Relaxed structures from a DFT study of interstitial O near the interface of HfO2/SiO2 on Si(001)

They can include metastable forms and reference structures, such as a clean host or a free molecule. Learned potentials proposed many of the starting structures, and made any amorphous part.

A periodic cell (H4Hf33O131Si122), relaxed in r2SCAN:
290
Lattice="10.8885 0 0 0 10.8885 0 1.0762 -0.3654 37.9438" pbc="T T T"
O 2.857 2.762 0.127
O 8.32 8.145 0.176
Si 9.468 9.296 0.24
Si 4.04 3.883 0.267
Si 1.597 1.763 0.408
Si 2.011 7.078 0.361
Si 4.106 9.42 0.398
Si 7.206 7 0.478
Si 7.518 1.828 0.552
Si 9.188 3.614 0.584
Si 0.249 8.181 1.526
Si 2.834 0.085 1.601
Si 5.682 2.814 1.637
Si 8.496 0.053 1.696
Si 3.041 5.497 1.704
Si 5.639 8.232 1.722
Si 0.108 2.806 1.836
Si 8.316 5.42 1.782
Si 4.277 1.415 2.964
Si 9.79 6.833 2.985
Si 1.534 9.568 2.986
Si 7.04 9.611 3.029
Si 6.932 4.142 3.144
Si 1.567 4.198 3.055
Si 4.35 6.844 3.112
Si 9.789 1.338 3.175
Si 5.637 0.067 4.372
Si 8.356 2.747 4.427
Si 2.933 2.78 4.363
Si 0.223 5.532 4.429
Si 2.92 8.229 4.373
Si 8.409 8.209 4.356
Si 0.262 -0.004 4.475
Si 5.653 5.51 4.519
Si 1.608 1.417 5.778
Si 6.987 1.408 5.771
Si 4.256 4.127 5.787
Si 9.738 4.136 5.765
Si 1.576 6.889 5.774
Si 7.062 6.882 5.794
Si 4.29 9.585 5.755
Si 9.738 9.552 5.778
Si 8.365 0.044 7.108
Si 2.952 0.064 7.148
Si 0.217 2.776 7.127
Si 5.642 2.779 7.125
Si 2.918 5.515 7.129
Si 0.215 8.221 7.143
Si 5.667 8.235 7.135
Si 8.399 5.499 7.154
Si 4.313 1.43 8.505
Si 9.718 1.409 8.475
Si 7 4.134 8.491
Si 1.566 4.164 8.49
Si 4.299 6.853 8.493
Si 9.749 6.88 8.51
Si 1.577 9.576 8.5
Si 7.029 9.598 8.504
Si 11.06 0.028 9.831
Si 2.963 2.828 9.834
Si 8.344 2.759 9.848
Si 5.678 0.076 9.858
Si 5.655 5.495 9.87
Si 11.109 5.534 9.854
Si 2.96 8.226 9.864
Si 8.378 8.232 9.876
Si 1.579 1.416 11.076
Si 9.682 4.191 11.139
Si 1.589 6.879 11.236
Si 7.001 6.875 11.228
Si 4.363 9.579 11.211
Si 7.001 1.409 11.276
Si 4.318 4.151 11.28
Si 9.716 9.584 11.277
Si 11.086 2.796 12.34
Si 2.951 0.089 12.434
Si 8.348 5.52 12.58
Si 2.977 5.569 12.62
Si 11.122 8.233 12.615
Si 8.302 0.009 12.673
Si 5.661 2.77 12.68
Si 5.714 8.246 12.654
Si 9.708 1.537 13.736
Si 1.54 4.09 13.724
Si 1.636 9.67 13.849
Si 4.266 1.324 13.948
Si 6.991 4.2 14.032
Si 9.742 6.859 13.955
Si 4.275 6.982 14.055
Si 7.036 9.534 14.214
Si 11.273 0.403 14.969
Si 2.593 2.517 15.069
Si 10.94 5.218 15.092
Si 8.698 3.048 15.168
Si 5.861 5.832 15.342
Si 3.298 8.775 15.307
Si 5.1 10.435 15.287
Si 8.291 7.876 15.533
O 1.482 1.433 15.617
O 9.841 4.12 15.691
O 7.067 6.828 15.826
H 0.839 5.832 16.187
O 10.459 10.577 16.261
O 3.06 3.307 16.41
O 0.517 9.458 16.365
O 8.181 2.195 16.467
H 5.374 0.012 16.678
O 5.131 5.394 16.735
O 2.683 8.428 16.843
O 9.007 8.05 17.019
Si 1.424 9.055 17.684
O 6.495 3.515 17.905
Si 7.868 2.657 17.988
Si 2.604 3.33 17.96
O 9.998 5.811 18.011
O 1.08 3.918 18.096
Si 5.328 4.612 18.127
Si 9.832 7.4 18.266
O 2.688 1.831 18.547
O 9.244 3.365 18.52
O 11.339 8.014 18.455
O 3.846 4.151 18.64
Si 10.505 4.406 18.663
O 1.93 10.206 18.681
O 7.448 1.419 18.917
O 5.948 5.539 19.304
Si 2.061 0.714 19.514
O 9.007 7.664 19.666
O 0.566 1.242 19.882
O 6.676 10.017 19.982
Si 7.532 0.502 20.235
O 10.729 4.68 20.232
O 9.128 0.227 20.441
Si 6.389 5.151 20.815
O 2.927 0.531 20.86
Si 10.393 1 21.053
O 7.835 4.497 21.088
Si 9.201 7.948 21.253
Hf 6.004 8.757 21.318
O 5.286 4.12 21.445
O 6.387 6.622 21.521
O 7.064 1.182 21.619
O 10.362 8.927 21.599
O 3.25 5.722 21.666
Hf 9.717 4.427 21.839
O 10.034 2.382 21.901
O 4.147 8.194 21.871
O 9.336 6.544 22.114
O 1.55 7.667 22.15
O 7.859 8.53 22.073
O 2.848 3.107 22.158
Si 3.886 4.329 22.193
O 11.058 0.252 22.332
Si 3.013 7.152 22.369
O 5.397 10.241 22.57
Hf 3.142 1.003 22.775
Hf 0.697 9.205 23.128
O 11.29 4.782 23.152
Hf 7.579 6.603 23.347
O 2.59 9.924 23.283
Hf 6.578 0.823 23.515
O 4.897 1.922 23.568
O 1.594 1.784 23.736
O 6.465 4.974 23.825
O 3.837 4.561 23.852
Hf 10.437 1.51 23.956
O 8.407 1.95 23.997
O 8.857 4.831 23.965
O 3.346 7.176 24.044
O 5.876 7.586 24.042
Hf 4.44 9.167 24.127
Hf 1.842 3.799 24.179
Hf 10.427 6.008 24.734
O 11.462 7.802 24.661
O 10.636 10.574 24.733
O 8.728 7.429 24.793
O 6.217 10.127 24.885
Hf 7.499 3.574 25.016
Hf 5.033 5.893 24.986
O 3.711 0.31 25.053
O 10.998 3.04 25.259
O 6.576 1.647 25.532
O 1.376 5.453 25.468
Hf 4.536 2.172 25.706
O 2.713 2.985 25.905
O 5.582 3.983 25.937
Hf 2.153 7.291 26.012
O 3.711 8.748 26.027
O 6.694 6.252 26.323
O 3.755 5.998 26.509
O 8.598 9.75 26.518
O 9.79 5.976 26.61
Hf 6.817 10.628 26.749
Hf 8.295 7.567 26.785
Hf 10.518 10.397 26.791
O 1.45 0.752 26.851
O 7.991 3.737 26.906
O 1.278 9.098 26.866
Hf 3.016 10.452 26.9
O 9.918 1.429 27.035
Hf 0.936 2.692 27.163
O 4.684 0.877 27.346
O 6.486 8.805 27.553
Hf 6.506 4.899 27.895
O 9.972 7.931 28.015
O 1.941 6.883 28.07
O 7.257 1.118 28.185
O 10.385 3.894 28.201
O 2.235 3.775 28.322
Hf 8.871 2.475 28.377
O 4.899 3.664 28.468
Hf 3.38 5.453 28.498
O 8.022 6.157 28.547
Hf 9.955 5.837 28.749
O 5.222 6.38 28.848
O 2.772 9.702 28.862
O 10.616 10.316 28.874
Hf 0.834 8.496 28.974
Hf 5.59 1.863 29.203
O 0.92 1.851 29.347
O 7.296 3.454 29.402
Hf 5.758 8.322 29.387
O 5.401 10.479 29.661
O 3.719 1.496 29.895
O 11.065 6.925 30.11
Hf 2.349 2.958 30.204
O 9.273 1.865 30.272
O 2.894 5.103 30.383
O 7.376 8.205 30.363
Hf 3.594 10.353 30.519
Hf 10.894 0.476 30.585
O 9.535 4.654 30.734
O 4.397 8.463 30.887
O 0.926 9.351 30.881
O 5.846 2.49 31.235
Hf 7.923 3.235 31.392
O 1.937 0.851 31.605
O 1.049 3.677 31.657
Si 7.708 8.397 31.933
Si 10.572 4.497 31.956
O 3.498 3.373 32.069
O 7.067 4.919 32.071
Hf 11.162 7.859 32.135
O 9.169 7.834 32.192
O 9.877 0.082 32.278
O 2.391 7.203 32.255
O 7.459 9.943 32.317
Si 4.827 2.589 32.51
Hf 2.51 5.176 32.464
O 7.804 1.699 32.626
O 11.232 5.807 32.619
O 6.496 7.581 32.747
O 3.202 9.831 32.697
Si 8.404 0.239 32.924
O 4.254 1.108 32.885
O 4.719 5.936 32.944
Si 2.74 0.469 32.994
Hf 4.052 7.946 32.953
O 9.748 3.591 33.06
Si 6.37 5.929 33.088
O 5.439 3.31 33.839
O 11.192 8.72 33.918
O 1.92 0.777 34.315
O 2.429 5.203 34.425
O 8.255 0.067 34.549
O 7.182 5.834 34.501
Si 9.973 3.443 34.721
O 3.408 7.622 34.81
O 11.499 2.886 35.058
O 8.776 2.517 35.249
O 9.251 7.473 35.229
O 3.48 2.545 35.319
O 9.632 4.919 35.273
Si 1.948 1.961 35.435
Si 5.107 2.802 35.369
Si 2.433 6.462 35.439
Si 10.748 8.147 35.352
O 6.189 1.572 35.522
Si 8.48 6.066 35.465
Si 7.803 1.247 35.556
O 11.814 6.99 35.727
O 5.436 3.82 36.602
O 10.803 9.241 36.584
O 1.857 1.284 36.905
O 2.866 5.907 36.906
O 7.862 6.011 36.967
O 8.152 0.797 37.058
H 5.827 9.629 37.13
H 10.749 3.673 37.199
O 4.1 7.919 37.864

A periodic cell (H4Hf33O131Si122, charge +1, net moment 1 μB), relaxed in r2SCAN:
290
Lattice="10.8885 0 0 0 10.8885 0 1.0762 -0.3654 37.9438" pbc="T T T"
O 2.822 2.77 0.152
O 8.286 8.152 0.197
Si 9.439 9.297 0.222
Si 4.01 3.885 0.253
Si 1.981 7.071 0.339
Si 1.564 1.763 0.393
Si 4.074 9.421 0.372
Si 7.492 1.829 0.529
Si 7.177 6.997 0.46
Si 9.162 3.615 0.564
Si 0.218 8.175 1.518
Si 2.803 0.083 1.589
Si 5.653 2.811 1.628
Si 8.463 0.055 1.687
Si 3.007 5.496 1.702
Si 5.603 8.229 1.705
Si 0.069 2.8 1.831
Si 8.287 5.413 1.773
Si 4.242 1.414 2.94
Si 1.531 4.194 3.034
Si 9.755 6.83 2.963
Si 1.498 9.566 2.965
Si 7.002 9.612 3
Si 6.897 4.14 3.128
Si 4.314 6.846 3.096
Si 9.751 1.333 3.166
Si 2.896 2.774 4.349
Si 8.368 8.207 4.334
Si 5.598 0.064 4.353
Si 8.315 2.744 4.421
Si 0.182 5.525 4.415
Si 2.879 8.228 4.363
Si 0.223 -0.017 4.467
Si 5.612 5.506 4.507
Si 9.698 4.134 5.745
Si 4.248 9.587 5.73
Si 1.567 1.413 5.754
Si 6.941 1.401 5.75
Si 4.213 4.122 5.768
Si 1.533 6.882 5.752
Si 7.02 6.886 5.765
Si 9.694 9.535 5.761
Si 8.318 0.032 7.087
Si 2.909 0.06 7.132
Si 5.595 2.771 7.111
Si 11.065 2.769 7.109
Si 2.872 5.509 7.114
Si 8.356 5.506 7.127
Si 5.62 8.233 7.113
Si 11.051 8.196 7.136
Si 9.668 1.403 8.437
Si 6.953 4.15 8.445
Si 4.264 1.425 8.491
Si 1.519 4.157 8.471
Si 9.704 6.848 8.514
Si 4.25 6.855 8.464
Si 1.522 9.571 8.461
Si 6.981 9.586 8.479
Si 11.001 0.016 9.798
Si 5.639 0.07 9.839
Si 2.908 2.826 9.823
Si 8.307 2.787 9.792
Si 5.606 5.494 9.84
Si 2.891 8.221 9.83
Si 11.058 5.485 9.876
Si 8.321 8.213 9.859
Si 1.501 1.415 11.038
Si 6.961 1.472 11.196
Si 9.641 4.122 11.178
Si 6.954 6.846 11.208
Si 1.531 6.873 11.213
Si 4.293 9.572 11.16
Si 9.647 9.584 11.239
Si 4.262 4.167 11.251
Si 2.887 0.109 12.371
Si 11.016 2.683 12.43
Si 8.267 0.103 12.575
Si 5.619 2.791 12.634
Si 8.298 5.481 12.58
Si 2.918 5.568 12.611
Si 5.621 8.217 12.591
Si 11.039 8.215 12.585
Si 1.491 4.07 13.701
Si 1.616 9.629 13.741
Si 9.744 1.338 13.913
Si 4.173 1.384 13.863
Si 9.717 6.799 13.939
Si 6.977 4.135 14.031
Si 4.235 6.955 14.049
Si 6.826 9.742 13.968
Si 2.554 2.544 15.067
Si 10.918 5.181 15.083
O 7.899 9.196 15.096
Si 0.507 0.182 15.198
Si 8.7 2.971 15.203
Si 3.243 8.812 15.214
Si 4.975 10.521 15.187
Si 5.842 5.792 15.33
O 1.492 1.42 15.61
Si 8.365 7.735 15.613
O 9.805 4.1 15.676
O 7.038 6.816 15.743
H 0.816 5.811 16.166
O 3.074 3.307 16.398
O 8.187 2.17 16.525
H 5.361 0.061 16.561
O 11.19 10.226 16.592
O 5.134 5.41 16.739
O 2.481 8.657 16.68
O 8.985 7.917 17.089
Si 1.29 9.349 17.571
O 6.544 3.57 17.895
Si 7.896 2.688 18.039
Si 2.652 3.328 17.967
O 1.126 3.894 18.106
Si 5.36 4.642 18.142
O 10.16 5.826 18.082
Si 9.892 7.398 18.32
O 11.29 8.208 18.288
O 9.287 3.395 18.524
O 2.763 1.839 18.555
O 3.882 4.165 18.635
Si 10.578 4.393 18.719
O 1.981 10.249 18.714
O 7.448 1.481 18.988
O 5.971 5.571 19.316
Si 2.122 0.746 19.548
O 9.081 7.644 19.717
O 0.634 1.304 19.914
O 6.734 10.03 20.001
Si 7.586 0.514 20.269
O 10.794 4.632 20.287
O 9.194 0.259 20.412
Si 6.415 5.172 20.83
O 2.991 0.558 20.886
Si 10.444 1.025 21.066
O 7.864 4.516 21.082
Si 9.236 7.954 21.303
Hf 6.034 8.777 21.337
O 5.31 4.137 21.45
O 6.417 6.639 21.538
O 10.38 8.952 21.634
O 7.141 1.167 21.669
O 3.275 5.735 21.676
O 10.049 2.386 21.931
Hf 9.734 4.428 21.877
O 4.179 8.205 21.887
O 7.885 8.536 22.1
O 2.876 3.118 22.174
Si 3.911 4.342 22.205
O 9.371 6.55 22.158
O 1.576 7.684 22.155
O 11.106 0.269 22.34
Si 3.038 7.166 22.379
O 5.428 10.252 22.591
Hf 3.174 1.02 22.806
Hf 0.731 9.221 23.148
O 11.312 4.791 23.172
O 2.623 9.936 23.298
Hf 7.597 6.613 23.374
Hf 6.608 0.826 23.554
O 4.932 1.936 23.59
O 1.619 1.799 23.758
O 6.485 4.981 23.838
O 3.86 4.574 23.864
Hf 10.461 1.519 23.971
O 8.432 1.961 24.031
O 8.876 4.834 23.984
O 3.367 7.186 24.055
O 5.897 7.594 24.062
Hf 4.462 9.174 24.141
Hf 1.867 3.812 24.196
Hf 10.447 6.018 24.749
O 11.486 7.809 24.672
O 10.656 10.579 24.74
O 8.749 7.438 24.814
O 6.236 10.129 24.908
Hf 7.519 3.582 25.035
Hf 5.052 5.9 25
O 3.732 0.325 25.068
O 11.016 3.051 25.272
O 1.395 5.462 25.487
O 6.597 1.65 25.564
Hf 4.556 2.183 25.73
O 2.734 2.996 25.922
O 5.601 3.992 25.951
Hf 2.172 7.301 26.023
O 3.728 8.758 26.04
O 6.712 6.254 26.335
O 3.774 6.007 26.523
O 8.614 9.755 26.535
O 9.805 5.977 26.624
Hf 8.308 7.572 26.802
Hf 10.531 10.405 26.798
Hf 6.834 10.629 26.772
O 1.462 0.76 26.858
O 8.007 3.742 26.927
O 1.291 9.105 26.876
Hf 3.03 10.462 26.909
O 9.929 1.436 27.042
Hf 0.946 2.699 27.169
O 4.696 0.882 27.366
O 6.503 8.801 27.567
Hf 6.517 4.903 27.906
O 9.984 7.932 28.029
O 1.954 6.889 28.082
O 7.271 1.115 28.21
O 10.397 3.894 28.217
O 2.243 3.777 28.334
Hf 8.884 2.477 28.387
O 4.906 3.662 28.472
Hf 3.389 5.454 28.503
O 8.033 6.157 28.561
Hf 9.965 5.837 28.755
O 5.231 6.377 28.861
O 2.778 9.705 28.87
O 10.625 10.32 28.881
Hf 0.845 8.499 28.979
Hf 5.597 1.866 29.208
O 0.925 1.85 29.356
O 7.3 3.452 29.412
Hf 5.764 8.318 29.392
O 5.406 10.472 29.669
O 3.728 1.496 29.91
O 11.074 6.926 30.123
Hf 2.353 2.956 30.208
O 9.279 1.869 30.288
O 2.902 5.105 30.391
O 7.381 8.199 30.37
Hf 3.6 10.352 30.523
Hf 10.897 0.477 30.59
O 9.532 4.657 30.742
O 4.399 8.46 30.897
O 0.93 9.353 30.889
O 5.848 2.488 31.245
Hf 7.924 3.233 31.395
O 1.94 0.852 31.613
O 1.048 3.68 31.661
Si 7.705 8.396 31.939
Si 10.571 4.499 31.957
O 3.493 3.371 32.078
O 7.064 4.918 32.072
Hf 11.157 7.857 32.125
O 9.165 7.833 32.21
O 9.876 0.077 32.285
O 2.385 7.205 32.263
O 7.453 9.942 32.319
Si 4.824 2.59 32.511
Hf 2.506 5.178 32.455
O 7.804 1.701 32.642
O 11.227 5.807 32.629
O 3.208 9.832 32.709
O 6.491 7.581 32.753
Si 8.402 0.236 32.921
O 4.253 1.114 32.909
O 4.712 5.934 32.946
Hf 4.05 7.947 32.949
Si 2.741 0.468 32.997
O 9.745 3.59 33.063
Si 6.361 5.929 33.081
O 5.432 3.318 33.842
O 11.194 8.718 33.92
O 1.912 0.774 34.317
O 2.416 5.193 34.426
O 7.17 5.829 34.501
O 8.249 0.061 34.55
Si 9.962 3.441 34.716
O 3.404 7.617 34.819
O 11.486 2.886 35.067
O 9.244 7.47 35.24
O 3.468 2.543 35.337
O 8.77 2.517 35.263
O 9.622 4.914 35.281
Si 10.742 8.141 35.341
Si 1.935 1.963 35.424
Si 5.093 2.802 35.359
Si 2.423 6.457 35.425
Si 7.79 1.246 35.54
O 6.177 1.576 35.528
Si 8.47 6.062 35.451
O 11.809 6.993 35.745
O 5.415 3.819 36.603
O 10.78 9.239 36.58
O 1.831 1.285 36.901
O 2.849 5.89 36.9
O 7.845 6.006 36.958
O 8.127 0.788 37.051
H 5.792 9.629 37.104
H 10.744 3.689 37.194
O 4.063 7.92 37.864

A periodic cell (H4Hf33O131Si122), relaxed in r2SCAN:
290
Lattice="10.8885 0 0 0 10.8885 0 1.0762 -0.3654 37.9438" pbc="T T T"
O 2.835 2.765 0.127
O 8.295 8.149 0.174
Si 9.448 9.296 0.239
Si 4.021 3.883 0.268
Si 1.578 1.762 0.404
Si 1.988 7.074 0.36
Si 4.08 9.418 0.386
Si 7.5 1.829 0.549
Si 7.186 7 0.473
Si 9.166 3.612 0.578
Si 0.224 8.176 1.519
Si 2.81 0.081 1.591
Si 5.66 2.811 1.63
Si 8.472 0.053 1.69
Si 3.018 5.495 1.701
Si 5.612 8.228 1.709
Si 0.083 2.799 1.83
Si 8.293 5.417 1.774
Si 4.25 1.413 2.95
Si 1.54 4.196 3.044
Si 9.763 6.83 2.973
Si 1.507 9.565 2.974
Si 7.01 9.612 3.011
Si 6.906 4.139 3.134
Si 4.324 6.843 3.105
Si 9.763 1.332 3.171
Si 2.904 2.775 4.346
Si 8.376 8.208 4.333
Si 5.605 0.063 4.353
Si 8.325 2.742 4.416
Si 0.193 5.526 4.414
Si 2.888 8.226 4.361
Si 0.233 -0.016 4.468
Si 5.624 5.505 4.508
Si 9.707 4.133 5.747
Si 4.256 9.585 5.735
Si 1.578 1.414 5.758
Si 6.95 1.401 5.753
Si 4.221 4.121 5.771
Si 1.542 6.884 5.757
Si 7.03 6.887 5.771
Si 9.703 9.536 5.765
Si 8.326 0.034 7.082
Si 2.918 0.06 7.128
Si 5.605 2.771 7.107
Si 11.074 2.769 7.104
Si 2.88 5.509 7.109
Si 8.367 5.505 7.123
Si 5.628 8.233 7.109
Si 11.06 8.197 7.133
Si 9.678 1.404 8.438
Si 6.962 4.15 8.445
Si 4.275 1.425 8.492
Si 1.528 4.157 8.47
Si 9.716 6.848 8.515
Si 4.258 6.854 8.465
Si 1.53 9.573 8.463
Si 6.992 9.587 8.479
Si 11.011 0.018 9.793
Si 5.65 0.07 9.834
Si 2.918 2.826 9.817
Si 8.317 2.788 9.784
Si 5.615 5.494 9.832
Si 2.901 8.22 9.824
Si 11.067 5.484 9.871
Si 8.332 8.215 9.852
Si 1.51 1.419 11.039
Si 6.972 1.473 11.194
Si 9.651 4.121 11.176
Si 4.271 4.17 11.248
Si 6.963 6.848 11.203
Si 1.54 6.874 11.212
Si 4.3 9.576 11.157
Si 9.657 9.587 11.238
Si 2.897 0.11 12.362
Si 11.024 2.686 12.422
Si 8.279 0.106 12.571
Si 5.629 2.793 12.624
Si 8.306 5.483 12.568
Si 2.928 5.57 12.604
Si 5.631 8.218 12.583
Si 11.051 8.22 12.577
Si 1.5 4.072 13.699
Si 1.628 9.634 13.743
Si 9.754 1.343 13.916
Si 4.183 1.387 13.855
Si 9.725 6.802 13.929
Si 6.988 4.137 14.026
Si 4.249 6.954 14.049
Si 6.836 9.741 13.959
Si 2.565 2.543 15.057
Si 10.922 5.183 15.072
O 7.9 9.197 15.101
Si 0.518 0.188 15.187
Si 8.708 2.978 15.19
Si 3.256 8.811 15.203
Si 4.984 10.52 15.174
Si 5.855 5.791 15.316
O 1.506 1.423 15.619
Si 8.373 7.734 15.603
O 9.81 4.107 15.685
O 7.05 6.813 15.752
H 0.816 5.815 16.159
O 3.089 3.304 16.396
H 5.367 0.06 16.549
O 8.193 2.183 16.522
O 11.2 10.237 16.594
O 5.154 5.402 16.736
O 2.497 8.664 16.68
O 8.993 7.917 17.085
Si 1.302 9.356 17.558
O 6.551 3.563 17.929
Si 7.91 2.688 18.034
Si 2.666 3.33 17.958
O 1.139 3.894 18.11
Si 5.37 4.644 18.138
O 10.173 5.832 18.096
Si 9.905 7.407 18.311
O 11.302 8.217 18.287
O 9.297 3.397 18.534
O 2.777 1.846 18.564
O 3.891 4.171 18.636
Si 10.59 4.393 18.714
O 1.99 10.25 18.717
O 7.479 1.473 18.984
O 5.974 5.577 19.319
Si 2.132 0.747 19.543
O 9.097 7.654 19.717
O 0.645 1.306 19.92
O 6.747 10.032 20.008
Si 7.601 0.516 20.27
O 10.807 4.626 20.288
O 9.206 0.253 20.432
Si 6.423 5.174 20.827
O 2.998 0.56 20.889
Si 10.459 1.026 21.072
O 7.873 4.521 21.09
Si 9.249 7.955 21.301
Hf 6.047 8.775 21.336
O 5.321 4.139 21.455
O 6.425 6.638 21.543
O 10.389 8.953 21.649
O 7.15 1.173 21.669
O 3.286 5.739 21.682
O 10.062 2.386 21.939
Hf 9.747 4.43 21.872
O 4.191 8.209 21.895
O 7.896 8.533 22.101
O 2.885 3.123 22.18
Si 3.922 4.345 22.209
O 9.384 6.551 22.159
O 1.588 7.687 22.164
O 11.125 0.272 22.347
Si 3.05 7.169 22.385
O 5.444 10.252 22.593
Hf 3.183 1.022 22.803
O 11.322 4.791 23.177
Hf 0.743 9.224 23.155
O 2.637 9.939 23.304
Hf 7.61 6.611 23.372
Hf 6.62 0.829 23.552
O 4.942 1.936 23.591
O 1.632 1.801 23.764
O 6.496 4.982 23.842
O 3.872 4.577 23.868
Hf 10.474 1.522 23.976
O 8.444 1.962 24.035
O 8.887 4.837 23.991
O 3.379 7.189 24.061
O 5.91 7.594 24.067
Hf 4.477 9.177 24.145
Hf 1.879 3.813 24.2
O 11.497 7.813 24.68
O 10.667 10.582 24.746
Hf 10.458 6.02 24.752
O 8.759 7.439 24.816
O 6.252 10.131 24.911
Hf 7.531 3.584 25.039
Hf 5.065 5.902 25.004
O 3.748 0.325 25.074
O 11.029 3.052 25.279
O 1.407 5.465 25.49
O 6.608 1.653 25.565
Hf 4.568 2.183 25.732
O 2.747 2.998 25.926
O 5.613 3.993 25.955
Hf 2.186 7.303 26.029
O 3.742 8.76 26.045
O 6.725 6.257 26.34
O 3.786 6.008 26.526
O 8.626 9.758 26.539
O 9.819 5.982 26.628
Hf 6.846 -0.255 26.776
Hf 8.321 7.574 26.805
Hf 10.545 10.406 26.805
O 1.477 0.761 26.86
O 8.02 3.745 26.929
O 1.306 9.107 26.882
Hf 3.044 10.463 26.916
O 9.943 1.437 27.049
Hf 0.961 2.7 27.177
O 4.711 0.884 27.369
O 6.513 8.807 27.571
Hf 6.531 4.905 27.911
O 9.998 7.937 28.032
O 1.972 6.894 28.087
O 7.285 1.121 28.212
O 10.412 3.899 28.218
O 2.258 3.781 28.337
Hf 8.898 2.481 28.394
O 4.921 3.667 28.477
Hf 3.404 5.456 28.511
O 8.047 6.162 28.563
Hf 9.979 5.84 28.763
O 5.246 6.381 28.865
O 2.793 9.712 28.878
O 10.639 10.323 28.886
Hf 0.858 8.501 28.988
Hf 5.612 1.87 29.217
O 0.939 1.854 29.356
O 7.316 3.457 29.416
Hf 5.774 8.324 29.399
O 5.423 10.482 29.676
O 3.74 1.502 29.909
O 11.09 6.927 30.124
Hf 2.365 2.96 30.215
O 9.296 1.874 30.29
O 2.915 5.106 30.395
O 7.392 8.201 30.372
Hf 3.618 10.36 30.533
Hf 10.912 0.48 30.597
O 9.547 4.663 30.741
O 4.412 8.466 30.899
O 0.938 9.355 30.895
O 5.859 2.498 31.247
Hf 7.938 3.24 31.405
O 1.953 0.855 31.612
O 1.059 3.682 31.663
Si 7.718 8.396 31.942
Si 10.582 4.502 31.962
O 3.505 3.373 32.081
O 7.073 4.924 32.071
Hf 11.171 7.861 32.142
O 9.178 7.831 32.203
O 9.887 0.082 32.286
O 2.399 7.208 32.264
O 7.469 9.942 32.32
Si 4.837 2.594 32.518
Hf 2.519 5.18 32.469
O 7.813 1.698 32.632
O 11.24 5.81 32.631
O 3.215 9.834 32.708
O 6.503 7.583 32.755
Si 8.413 0.239 32.928
O 4.266 1.111 32.895
O 4.723 5.938 32.947
Si 2.751 0.472 33.002
Hf 4.06 7.949 32.963
O 9.751 3.595 33.061
Si 6.374 5.931 33.089
O 5.443 3.319 33.847
O 11.196 8.727 33.925
O 1.921 0.778 34.316
O 2.432 5.201 34.43
O 7.182 5.83 34.502
O 8.257 0.066 34.552
Si 9.971 3.444 34.723
O 3.412 7.619 34.819
O 11.497 2.888 35.057
O 8.773 2.519 35.25
O 9.25 7.473 35.23
O 3.477 2.545 35.321
O 9.632 4.92 35.275
Si 1.945 1.964 35.434
Si 5.103 2.804 35.372
Si 2.432 6.46 35.442
Si 10.746 8.148 35.354
O 6.185 1.574 35.522
Si 8.479 6.066 35.464
Si 7.798 1.248 35.553
O 11.813 6.992 35.729
O 5.427 3.822 36.607
O 10.792 9.241 36.586
O 1.844 1.284 36.901
O 2.853 5.896 36.908
O 7.852 6.008 36.962
O 8.143 0.794 37.055
H 5.8 9.625 37.117
H 10.733 3.668 37.195
O 4.07 7.919 37.859
